Relaxed structures: FeMoO4

Films of FeMoO4 with (110) faces were cut to different thicknesses. Each has the bulk's composition, and bare surfaces. The in-plane lattice was held at the bulk's, and all atoms relaxed.

FeMoO4 (P2/c), spin-polarized, relaxed in PBEsol:
{"group": "P2/c", "cell": {"a": 4.604, "b": 5.615, "c": 4.891, "beta": 90.47}, "sites": [["Fe", "2e", 0, 0.1633, 0.75], ["Mo", "2f", 0.5, 0.3219, 0.25], ["O", "4g", 0.2373, 0.1239, 0.4054], ["O", "4g", 0.2758, 0.3864, 0.9254]]}

The (110) surface of FeMoO4 (P2/c), 3.6 Å film, spin-polarized, relaxed in PBEsol:
12
Lattice="4.8907 0.0002 0 -0.0379 7.26 0 0 0 15.5719" pbc="T T F"
O 4.756 4.294 6.736
O 4.635 7.026 6.68
O 2.228 5.746 6.82
O 1.878 1.927 6.947
Fe 1.627 3.834 7.04
Mo 1.024 0.43 7.804
Mo 3.791 5.407 7.768
Fe 3.187 2.003 8.532
O 2.937 3.91 8.625
O 2.586 0.091 8.752
O 0.058 1.543 8.836
O 0.142 6.071 8.892

The (110) surface of FeMoO4 (P2/c), 7.1 Å film, spin-polarized, relaxed in PBEsol:
24
Lattice="4.8907 0.0002 0 -0.0379 7.26 0 0 0 19.1318" pbc="T T F"
O 2.645 2.919 6.631
O 4.629 6.424 6.558
O 0.455 1.777 7.343
O 1.921 5.358 7.341
Fe 1.231 3.559 7.414
Mo 0.993 0.028 7.566
O 2.817 0.438 7.908
Fe 3.564 2.346 8.11
O 4.497 4.225 8.106
Mo 3.524 5.78 8.238
O 1.981 3.015 9.22
O 0.324 6.766 9.188
O 4.452 1.989 9.944
O 2.796 5.74 9.912
Mo 1.253 2.975 10.894
O 0.28 4.531 11.026
Fe 1.213 6.409 11.022
O 1.998 1.057 11.224
Mo 3.821 1.467 11.566
Fe 3.545 5.196 11.718
O 2.856 3.397 11.79
O 4.322 6.979 11.789
O 2.131 5.836 12.501
O 0.147 2.331 12.574

The (110) surface of FeMoO4 (P2/c), 10.7 Å film, spin-polarized, relaxed in PBEsol:
36
Lattice="4.8907 0.0002 0 -0.0379 7.26 0 0 0 22.6917" pbc="T T F"
O 4.648 6.444 6.531
O 2.682 2.91 6.696
O 0.462 1.799 7.356
Fe 1.251 3.572 7.393
O 1.934 5.377 7.354
Mo 1 0.042 7.533
O 2.83 0.418 7.927
O 4.52 4.255 8.077
Fe 3.6 2.31 8.224
Mo 3.538 5.785 8.267
O 0.305 6.787 9.149
O 1.992 3.081 9.19
O 2.832 5.722 9.954
O 4.441 2.088 10.095
Mo 1.138 2.965 10.796
O 2.033 1.026 10.924
O 0.379 4.608 10.936
Fe 1.231 6.485 10.923
O 2.743 3.388 11.768
Fe 3.507 5.189 11.768
O 4.36 7.065 11.756
Mo 3.638 1.449 11.896
O 0.335 2.326 12.597
O 1.906 5.952 12.738
O 2.784 1.332 13.501
O 4.434 4.886 13.543
Mo 1.201 5.888 14.424
Fe 1.177 2.104 14.468
O 0.256 0.158 14.615
O 1.946 3.995 14.765
Mo 3.777 4.371 15.158
Fe 3.525 0.842 15.299
O 4.314 2.615 15.336
O 2.805 6.297 15.338
O 2.094 1.503 15.996
O 0.091 5.23 16.161
